Relaxed structures from a DFT study of H2O2 adsorbed on 4H-SiC(0001), with one H on each top Si atom

They can include metastable forms and reference structures, such as a clean host or a free molecule. Learned potentials proposed many of the starting structures, and made any amorphous part.

A slab (C48H26O2Si48), relaxed in r2SCAN+rVV10 with the first 36 atoms held:
124
Lattice="10.6518 0 0 -5.3259 9.2248 0 0 0 28" pbc="T T F"
H 0 0 5
H 5.326 0 5
H 2.663 1.537 5
H 7.989 1.537 5
H 0 3.075 5
H 5.326 3.075 5
H -2.663 4.612 5
H 2.663 4.612 5
H 0 6.15 5
H 5.326 6.15 5
H -2.663 7.687 5
H 2.663 7.687 5
C 0 0 6.098
C 5.326 0 6.098
C 2.663 1.537 6.098
C 7.989 1.537 6.098
C 0 3.075 6.098
C 5.326 3.075 6.098
C -2.663 4.612 6.098
C 2.663 4.612 6.098
C 0 6.15 6.098
C 5.326 6.15 6.098
C -2.663 7.687 6.098
C 2.663 7.687 6.098
Si 3.551 0 6.729
Si 8.877 0 6.729
Si 0.888 1.537 6.729
Si 6.213 1.537 6.729
Si -1.775 3.075 6.729
Si 3.551 3.075 6.729
Si 0.888 4.612 6.729
Si 6.213 4.612 6.729
Si -1.775 6.15 6.729
Si 3.551 6.15 6.729
Si -4.438 7.687 6.729
Si 0.888 7.687 6.729
C 3.551 0 8.617
C 8.877 0 8.617
C 0.888 1.537 8.617
C 6.214 1.537 8.617
C -1.775 3.075 8.617
C 3.551 3.075 8.617
C 0.888 4.612 8.617
C 6.214 4.612 8.617
C -1.775 6.15 8.617
C 3.551 6.15 8.617
C -4.438 7.687 8.617
C 0.888 7.687 8.617
Si 0 0 9.245
Si 5.326 0 9.246
Si 2.663 1.538 9.246
Si 7.989 1.537 9.246
Si 0 3.075 9.246
Si 5.326 3.075 9.246
Si -2.663 4.612 9.246
Si 2.663 4.612 9.246
Si 0 6.15 9.246
Si 5.326 6.149 9.246
Si -2.663 7.687 9.246
Si 2.663 7.687 9.246
C 0 0 11.129
C 5.326 0 11.129
C 2.663 1.538 11.129
C 7.989 1.537 11.13
C 0 3.075 11.129
C 5.326 3.075 11.13
C -2.663 4.612 11.129
C 2.663 4.612 11.13
C 0 6.15 11.129
C 5.326 6.15 11.129
C -2.663 7.687 11.129
C 2.662 7.687 11.129
Si 1.775 0 11.762
Si 7.101 0 11.764
Si -0.888 1.538 11.764
Si 4.438 1.537 11.764
Si 1.775 3.075 11.764
Si 7.101 3.075 11.766
Si -0.887 4.612 11.764
Si 4.438 4.612 11.764
Si -3.55 6.149 11.762
Si 1.775 6.15 11.764
Si -0.887 7.687 11.764
Si 4.438 7.688 11.761
C 1.775 0 13.655
C 7.101 0 13.657
C -0.887 1.537 13.657
C 4.438 1.537 13.655
C 1.776 3.075 13.657
C 7.101 3.075 13.657
C -0.887 4.612 13.655
C 4.439 4.612 13.658
C -3.55 6.149 13.655
C 1.775 6.15 13.656
C -0.888 7.687 13.657
C 4.438 7.688 13.653
Si 0 0 14.27
Si 5.326 0.001 14.274
Si 2.664 1.538 14.272
Si 7.989 1.538 14.276
Si 0 3.076 14.274
Si 5.327 3.073 14.278
Si -2.661 4.61 14.278
Si 2.663 4.613 14.274
Si -0.001 6.148 14.275
Si 5.326 6.152 14.262
Si -2.664 7.688 14.266
Si 2.662 7.687 14.272
H 5.325 0 15.764
H 2.663 1.535 15.763
H 7.989 1.536 15.766
H 0 3.076 15.764
H 5.322 3.069 15.766
H -2.655 4.615 15.765
H 2.664 4.613 15.764
H -0.001 6.149 15.765
H 5.319 6.165 15.756
H -2.671 7.688 15.76
H 2.667 7.686 15.763
H 5.329 9.216 15.762
H 6.706 6.402 17.201
O 6.336 4.703 17.925
O 6.984 5.995 18.036
H 5.638 4.801 18.586

A slab (C48H26O2Si48), relaxed in r2SCAN+rVV10 with the first 36 atoms held:
124
Lattice="10.6518 0 0 -5.3259 9.2248 0 0 0 28" pbc="T T F"
H 0 0 5
H 5.326 0 5
H 2.663 1.537 5
H 7.989 1.537 5
H 0 3.075 5
H 5.326 3.075 5
H -2.663 4.612 5
H 2.663 4.612 5
H 0 6.15 5
H 5.326 6.15 5
H -2.663 7.687 5
H 2.663 7.687 5
C 0 0 6.098
C 5.326 0 6.098
C 2.663 1.537 6.098
C 7.989 1.537 6.098
C 0 3.075 6.098
C 5.326 3.075 6.098
C -2.663 4.612 6.098
C 2.663 4.612 6.098
C 0 6.15 6.098
C 5.326 6.15 6.098
C -2.663 7.687 6.098
C 2.663 7.687 6.098
Si 3.551 0 6.729
Si 8.877 0 6.729
Si 0.888 1.537 6.729
Si 6.213 1.537 6.729
Si -1.775 3.075 6.729
Si 3.551 3.075 6.729
Si 0.888 4.612 6.729
Si 6.213 4.612 6.729
Si -1.775 6.15 6.729
Si 3.551 6.15 6.729
Si -4.438 7.687 6.729
Si 0.888 7.687 6.729
C 3.551 0 8.617
C 8.877 0 8.617
C 0.888 1.537 8.617
C 6.214 1.537 8.617
C -1.775 3.075 8.617
C 3.551 3.075 8.617
C 0.888 4.612 8.617
C 6.213 4.612 8.617
C -1.775 6.15 8.617
C 3.551 6.15 8.617
C -4.438 7.687 8.617
C 0.888 7.687 8.617
Si 0 0 9.246
Si 5.326 0 9.246
Si 2.663 1.537 9.246
Si 7.989 1.537 9.246
Si 0 3.075 9.245
Si 5.326 3.075 9.246
Si -2.663 4.612 9.246
Si 2.663 4.612 9.246
Si 5.326 6.15 9.246
Si 0 6.15 9.246
Si -2.663 7.687 9.246
Si 2.663 7.687 9.246
C 0 0 11.129
C 5.326 0 11.129
C 2.663 1.537 11.129
C 7.989 1.537 11.129
C 0 3.075 11.129
C 5.326 3.075 11.129
C -2.663 4.613 11.129
C 2.663 4.612 11.129
C 0.001 6.15 11.129
C 5.326 6.15 11.129
C -2.663 7.687 11.13
C 2.663 7.687 11.129
Si 1.776 0 11.765
Si 7.101 0 11.764
Si -0.887 1.537 11.763
Si 4.438 1.537 11.763
Si 1.776 3.075 11.764
Si 7.101 3.075 11.762
Si -0.887 4.613 11.762
Si 4.438 4.613 11.763
Si -3.551 6.15 11.765
Si 1.775 6.15 11.764
Si -0.887 7.687 11.765
Si 4.438 7.688 11.764
C 1.775 0 13.657
C 7.101 0 13.657
C -0.887 1.538 13.655
C 4.438 1.536 13.654
C 1.775 3.075 13.657
C 7.101 3.075 13.655
C -0.886 4.612 13.653
C 4.438 4.613 13.655
C -3.551 6.15 13.659
C 1.776 6.15 13.657
C -0.887 7.687 13.657
C 4.438 7.688 13.655
Si 0 -0.001 14.274
Si 5.326 0 14.276
Si 2.663 1.537 14.274
Si 7.99 1.538 14.268
Si 0 3.075 14.272
Si 5.324 3.074 14.267
Si -2.661 4.612 14.266
Si 2.664 4.612 14.272
Si 0 6.15 14.274
Si 5.325 6.151 14.276
Si -2.662 7.688 14.278
Si 2.664 7.687 14.275
H 5.326 0.004 15.765
H 10.65 0.001 15.764
H 2.666 1.539 15.764
H 7.991 1.544 15.761
H -0.005 3.077 15.763
H 5.321 3.064 15.758
H -2.648 4.609 15.758
H 2.668 4.612 15.763
H -0.001 6.146 15.764
H 5.319 6.154 15.764
H -2.662 7.687 15.767
H 2.665 7.687 15.764
H 7.496 3.308 17.251
H 5.398 4.305 17.748
O 6.302 4.592 17.937
O 6.963 3.309 18.06

A slab (C48H26O2Si48), relaxed in r2SCAN+rVV10 with the first 36 atoms held:
124
Lattice="10.6518 0 0 -5.3259 9.2248 0 0 0 28" pbc="T T F"
H 0 0 5
H 5.326 0 5
H 2.663 1.537 5
H 7.989 1.537 5
H 0 3.075 5
H 5.326 3.075 5
H -2.663 4.612 5
H 2.663 4.612 5
H 0 6.15 5
H 5.326 6.15 5
H -2.663 7.687 5
H 2.663 7.687 5
C 0 0 6.098
C 5.326 0 6.098
C 2.663 1.537 6.098
C 7.989 1.537 6.098
C 0 3.075 6.098
C 5.326 3.075 6.098
C -2.663 4.612 6.098
C 2.663 4.612 6.098
C 0 6.15 6.098
C 5.326 6.15 6.098
C -2.663 7.687 6.098
C 2.663 7.687 6.098
Si 3.551 0 6.729
Si 8.877 0 6.729
Si 0.888 1.537 6.729
Si 6.213 1.537 6.729
Si -1.775 3.075 6.729
Si 3.551 3.075 6.729
Si 0.888 4.612 6.729
Si 6.213 4.612 6.729
Si -1.775 6.15 6.729
Si 3.551 6.15 6.729
Si -4.438 7.687 6.729
Si 0.888 7.687 6.729
C 3.551 0 8.617
C 8.877 0 8.617
C 0.888 1.537 8.617
C 6.214 1.537 8.617
C -1.775 3.075 8.617
C 3.551 3.075 8.617
C 0.888 4.612 8.617
C 6.213 4.612 8.617
C -1.775 6.15 8.617
C 3.551 6.15 8.617
C -4.438 7.687 8.617
C 0.888 7.687 8.617
Si 0 0 9.246
Si 5.326 0 9.247
Si 2.663 1.537 9.246
Si 7.989 1.537 9.246
Si 0 3.075 9.245
Si 5.326 3.075 9.246
Si -2.663 4.612 9.245
Si 2.663 4.612 9.246
Si 5.326 6.15 9.246
Si 0 6.15 9.246
Si -2.663 7.687 9.246
Si 2.663 7.688 9.246
C 0 0 11.129
C 5.326 0 11.13
C 2.663 1.538 11.129
C 7.989 1.537 11.129
C 0 3.075 11.129
C 5.326 3.075 11.129
C -2.663 4.612 11.129
C 2.663 4.612 11.129
C 5.326 6.15 11.13
C 0 6.15 11.129
C -2.663 7.688 11.13
C 2.663 7.688 11.129
Si 1.775 0 11.764
Si 7.101 0 11.765
Si -0.888 1.537 11.764
Si 4.438 1.537 11.765
Si 1.776 3.075 11.763
Si 7.101 3.074 11.763
Si -0.888 4.613 11.761
Si 4.438 4.612 11.764
Si -3.551 6.15 11.764
Si 1.776 6.15 11.763
Si -0.888 7.688 11.765
Si 4.438 7.688 11.764
C 1.775 0.001 13.655
C 7.101 0 13.657
C -0.888 1.538 13.657
C 4.438 1.537 13.657
C 1.775 3.075 13.656
C 7.101 3.074 13.654
C -0.888 4.613 13.654
C 4.438 4.612 13.657
C -3.551 6.15 13.656
C 1.776 6.15 13.654
C -0.888 7.687 13.659
C 4.438 7.688 13.657
Si 0.001 0 14.274
Si 5.326 0 14.278
Si 2.663 1.537 14.274
Si 7.988 1.538 14.275
Si 0 3.076 14.266
Si 5.326 3.075 14.274
Si 2.663 4.613 14.273
Si 7.987 4.612 14.268
Si 0.002 6.15 14.268
Si 5.326 6.15 14.272
Si -2.664 7.689 14.277
Si 2.663 7.688 14.275
H 0.002 0 15.764
H 5.327 0.001 15.767
H 2.66 1.538 15.764
H 7.989 1.542 15.765
H -0.001 3.083 15.76
H 5.328 3.076 15.764
H 2.658 4.614 15.763
H 7.987 4.603 15.759
H 0.012 6.143 15.759
H 5.33 6.149 15.764
H -2.671 7.693 15.765
H 2.662 7.684 15.764
H -0.633 4.758 17.221
O -1.675 6.155 17.936
H -2.603 5.884 17.95
O -1.025 4.869 18.1

A slab (C48H26O2Si48), relaxed in r2SCAN+rVV10 with the first 36 atoms held:
124
Lattice="10.6518 0 0 -5.3259 9.2248 0 0 0 28" pbc="T T F"
H 0 0 5
H 5.326 0 5
H 2.663 1.537 5
H 7.989 1.537 5
H 0 3.075 5
H 5.326 3.075 5
H -2.663 4.612 5
H 2.663 4.612 5
H 0 6.15 5
H 5.326 6.15 5
H -2.663 7.687 5
H 2.663 7.687 5
C 0 0 6.098
C 5.326 0 6.098
C 2.663 1.537 6.098
C 7.989 1.537 6.098
C 0 3.075 6.098
C 5.326 3.075 6.098
C -2.663 4.612 6.098
C 2.663 4.612 6.098
C 0 6.15 6.098
C 5.326 6.15 6.098
C -2.663 7.687 6.098
C 2.663 7.687 6.098
Si 3.551 0 6.729
Si 8.877 0 6.729
Si 0.888 1.537 6.729
Si 6.213 1.537 6.729
Si -1.775 3.075 6.729
Si 3.551 3.075 6.729
Si 0.888 4.612 6.729
Si 6.213 4.612 6.729
Si -1.775 6.15 6.729
Si 3.551 6.15 6.729
Si -4.438 7.687 6.729
Si 0.888 7.687 6.729
C 3.551 0 8.617
C 8.877 0 8.617
C 0.888 1.537 8.617
C 6.213 1.537 8.617
C -1.775 3.075 8.617
C 3.551 3.075 8.617
C 0.888 4.612 8.617
C 6.214 4.612 8.617
C -1.775 6.15 8.617
C 3.551 6.15 8.617
C -4.438 7.687 8.617
C 0.888 7.687 8.617
Si 0 0 9.246
Si 5.326 0 9.246
Si 2.663 1.537 9.246
Si 7.989 1.537 9.245
Si 0 3.075 9.246
Si 5.326 3.075 9.246
Si -2.663 4.612 9.245
Si 2.663 4.612 9.246
Si 0 6.15 9.245
Si 5.326 6.15 9.246
Si -2.663 7.687 9.246
Si 2.663 7.687 9.246
C 0 0 11.129
C 5.326 0 11.129
C 2.663 1.538 11.129
C 7.989 1.537 11.128
C 0 3.075 11.129
C 5.325 3.075 11.129
C -2.663 4.612 11.129
C 2.663 4.612 11.129
C 0 6.15 11.129
C 5.326 6.15 11.13
C -2.663 7.687 11.129
C 2.663 7.687 11.129
Si 1.775 0 11.764
Si 7.101 0 11.764
Si -0.888 1.537 11.763
Si 4.438 1.537 11.764
Si 1.776 3.075 11.764
Si 7.101 3.074 11.762
Si -0.887 4.612 11.763
Si 4.438 4.612 11.765
Si 1.776 6.15 11.763
Si -3.551 6.15 11.764
Si -0.888 7.687 11.763
Si 4.438 7.687 11.765
C 1.775 0 13.655
C 7.101 0 13.657
C -0.888 1.537 13.655
C 4.438 1.537 13.656
C 1.775 3.075 13.657
C 7.1 3.074 13.652
C -0.888 4.613 13.657
C 4.438 4.612 13.657
C -3.551 6.15 13.658
C 1.776 6.15 13.654
C -0.888 7.688 13.654
C 4.438 7.687 13.657
Si 0 0 14.274
Si 5.326 0 14.271
Si 2.663 1.537 14.275
Si 7.989 1.538 14.271
Si 0 3.073 14.269
Si 5.326 3.075 14.274
Si 2.663 4.613 14.276
Si 7.987 4.61 14.266
Si 5.325 6.15 14.278
Si 0.002 6.152 14.267
Si -2.663 7.689 14.274
Si 2.663 7.687 14.274
H 0 0.002 15.764
H 2.663 1.536 15.764
H 7.991 1.545 15.762
H -0.005 3.072 15.761
H 5.33 3.074 15.764
H 2.66 4.614 15.765
H 7.977 4.6 15.757
H 5.327 6.15 15.767
H 0.01 6.152 15.758
H -2.662 7.694 15.763
H 2.661 7.686 15.764
H -0.003 9.219 15.763
H -1.386 4.303 17.28
H -1.161 6.641 17.593
O -0.986 4.812 18.001
O -1.798 6.011 17.959

A slab (C48H26O2Si48), relaxed in r2SCAN+rVV10 with the first 36 atoms held:
124
Lattice="10.6518 0 0 -5.3259 9.2248 0 0 0 28" pbc="T T F"
H 0 0 5
H 5.326 0 5
H 2.663 1.537 5
H 7.989 1.537 5
H 0 3.075 5
H 5.326 3.075 5
H -2.663 4.612 5
H 2.663 4.612 5
H 0 6.15 5
H 5.326 6.15 5
H -2.663 7.687 5
H 2.663 7.687 5
C 0 0 6.098
C 5.326 0 6.098
C 2.663 1.537 6.098
C 7.989 1.537 6.098
C 0 3.075 6.098
C 5.326 3.075 6.098
C -2.663 4.612 6.098
C 2.663 4.612 6.098
C 0 6.15 6.098
C 5.326 6.15 6.098
C -2.663 7.687 6.098
C 2.663 7.687 6.098
Si 3.551 0 6.729
Si 8.877 0 6.729
Si 0.888 1.537 6.729
Si 6.213 1.537 6.729
Si -1.775 3.075 6.729
Si 3.551 3.075 6.729
Si 0.888 4.612 6.729
Si 6.213 4.612 6.729
Si -1.775 6.15 6.729
Si 3.551 6.15 6.729
Si -4.438 7.687 6.729
Si 0.888 7.687 6.729
C 3.551 0 8.617
C 8.877 0 8.617
C 0.888 1.538 8.617
C 6.214 1.537 8.617
C -1.775 3.075 8.617
C 3.551 3.075 8.616
C 0.888 4.612 8.617
C 6.214 4.612 8.617
C -1.775 6.15 8.617
C 3.551 6.15 8.616
C -4.438 7.688 8.617
C 0.888 7.687 8.617
Si 0 0 9.246
Si 5.326 -0.001 9.246
Si 2.663 1.537 9.245
Si 7.989 1.537 9.246
Si 0 3.075 9.247
Si 5.326 3.074 9.245
Si -2.662 4.612 9.246
Si 2.663 4.612 9.245
Si 0 6.149 9.247
Si 5.326 6.15 9.245
Si -2.663 7.687 9.246
Si 2.663 7.687 9.246
C 0 0.001 11.13
C 2.664 1.537 11.128
C 7.989 1.537 11.13
C 0 3.075 11.13
C 5.326 3.074 11.129
C -2.662 4.612 11.13
C 2.663 4.612 11.127
C 0 6.149 11.131
C 5.326 6.15 11.129
C -2.663 7.687 11.13
C 2.663 7.688 11.129
C 0 9.224 11.13
Si 1.775 0.001 11.764
Si 7.101 0 11.764
Si -0.888 1.538 11.766
Si 4.439 1.537 11.763
Si 1.776 3.075 11.762
Si 7.101 3.074 11.764
Si -0.887 4.612 11.767
Si 4.438 4.612 11.76
Si -3.551 6.15 11.762
Si 1.776 6.15 11.763
Si -0.888 7.687 11.766
Si 4.438 7.688 11.763
C 1.776 0.001 13.654
C 7.102 0 13.654
C -0.888 1.538 13.658
C 4.44 1.538 13.656
C 1.777 3.075 13.652
C 7.104 3.08 13.656
C -0.89 4.612 13.664
C 4.437 4.612 13.652
C -3.549 6.147 13.656
C 1.776 6.15 13.653
C -0.888 7.687 13.659
C 4.439 7.688 13.657
Si 0.001 0.001 14.277
Si 5.328 0 14.275
Si 2.663 1.538 14.271
Si 7.988 1.536 14.281
Si 0.004 3.072 14.276
Si 5.326 3.076 14.265
Si -2.658 4.614 14.261
Si 2.662 4.613 14.269
Si 5.324 6.149 14.261
Si 0.003 6.151 14.279
Si -2.663 7.689 14.275
Si 2.662 7.688 14.273
H 5.329 0.003 15.765
H 2.662 1.54 15.762
H 7.981 1.523 15.768
H 0.031 3.065 15.763
H 5.325 3.085 15.758
H 2.665 4.612 15.76
H 5.328 6.138 15.757
H 0.027 6.159 15.767
H -2.672 7.704 15.764
H 2.662 7.685 15.763
H -5.322 9.223 15.766
O -2.556 4.622 15.913
H 7.29 4.744 16.425
H -1.737 3.462 17.318
O 8.904 2.879 18.087
H -0.986 3.144 18.607

A slab (C48H26O2Si48), relaxed in r2SCAN+rVV10 with the first 36 atoms held:
124
Lattice="10.6518 0 0 -5.3259 9.2248 0 0 0 28" pbc="T T F"
H 0 0 5
H 5.326 0 5
H 2.663 1.537 5
H 7.989 1.537 5
H 0 3.075 5
H 5.326 3.075 5
H -2.663 4.612 5
H 2.663 4.612 5
H 0 6.15 5
H 5.326 6.15 5
H -2.663 7.687 5
H 2.663 7.687 5
C 0 0 6.098
C 5.326 0 6.098
C 2.663 1.537 6.098
C 7.989 1.537 6.098
C 0 3.075 6.098
C 5.326 3.075 6.098
C -2.663 4.612 6.098
C 2.663 4.612 6.098
C 0 6.15 6.098
C 5.326 6.15 6.098
C -2.663 7.687 6.098
C 2.663 7.687 6.098
Si 3.551 0 6.729
Si 8.877 0 6.729
Si 0.888 1.537 6.729
Si 6.213 1.537 6.729
Si -1.775 3.075 6.729
Si 3.551 3.075 6.729
Si 0.888 4.612 6.729
Si 6.213 4.612 6.729
Si -1.775 6.15 6.729
Si 3.551 6.15 6.729
Si -4.438 7.687 6.729
Si 0.888 7.687 6.729
C 3.551 0 8.617
C 8.877 0 8.616
C 0.888 1.538 8.617
C 6.214 1.537 8.617
C -1.775 3.075 8.617
C 3.551 3.075 8.617
C 0.888 4.612 8.617
C 6.214 4.612 8.617
C -1.775 6.15 8.617
C 3.551 6.15 8.617
C -4.438 7.687 8.617
C 0.888 7.687 8.617
Si 0 0.001 9.245
Si 5.326 0 9.245
Si 2.663 1.538 9.245
Si 7.989 1.538 9.246
Si 0 3.075 9.247
Si 5.327 3.075 9.246
Si -2.663 4.612 9.248
Si 2.664 4.612 9.245
Si 0 6.149 9.246
Si 5.327 6.15 9.246
Si -2.663 7.687 9.246
Si 2.663 7.687 9.245
C -0.001 0.001 11.128
C 5.326 0 11.128
C 2.663 1.538 11.127
C 7.989 1.538 11.129
C 0 3.075 11.13
C 5.327 3.075 11.13
C -2.663 4.612 11.132
C 2.664 4.613 11.129
C 0 6.149 11.13
C 5.327 6.15 11.131
C -2.663 7.687 11.13
C 2.663 7.687 11.128
Si 1.775 0.002 11.758
Si 7.101 0 11.762
Si -0.888 1.539 11.766
Si 4.439 1.538 11.762
Si 1.775 3.076 11.763
Si 7.103 3.075 11.769
Si -0.888 4.612 11.77
Si 4.439 4.611 11.763
Si -3.549 6.148 11.768
Si 1.775 6.149 11.763
Si -0.886 7.687 11.761
Si 4.438 7.688 11.76
C 1.775 0.004 13.65
C 7.101 0 13.652
C -0.888 1.538 13.66
C 4.439 1.538 13.653
C 1.775 3.076 13.653
C 7.106 3.079 13.659
C -0.895 4.612 13.661
C 4.439 4.612 13.657
C -3.549 6.149 13.667
C 1.774 6.15 13.655
C -0.886 7.688 13.654
C 4.437 7.689 13.652
Si 0 0.001 14.266
Si 5.327 0.002 14.269
Si 2.664 1.541 14.267
Si 7.987 1.538 14.279
Si 0 3.078 14.279
Si 5.33 3.074 14.275
Si 2.662 4.612 14.27
Si 7.986 4.611 14.299
Si -0.002 6.147 14.275
Si 5.322 6.152 14.263
Si -2.661 7.694 14.254
Si 2.66 7.688 14.268
H -2.651 7.73 15.748
H 5.325 0 15.76
H 2.661 1.534 15.758
H 7.984 1.508 15.766
H 0.026 3.067 15.767
H 5.307 3.064 15.764
H 2.663 4.613 15.761
H 0.01 6.162 15.764
H 5.298 6.166 15.756
H 2.666 7.688 15.759
H -5.315 9.211 15.76
O 7.999 4.512 15.918
H -2.917 5.199 16.563
H -3.538 7.13 17.519
O -3.459 6.234 17.861
H 6.295 5.979 18.096
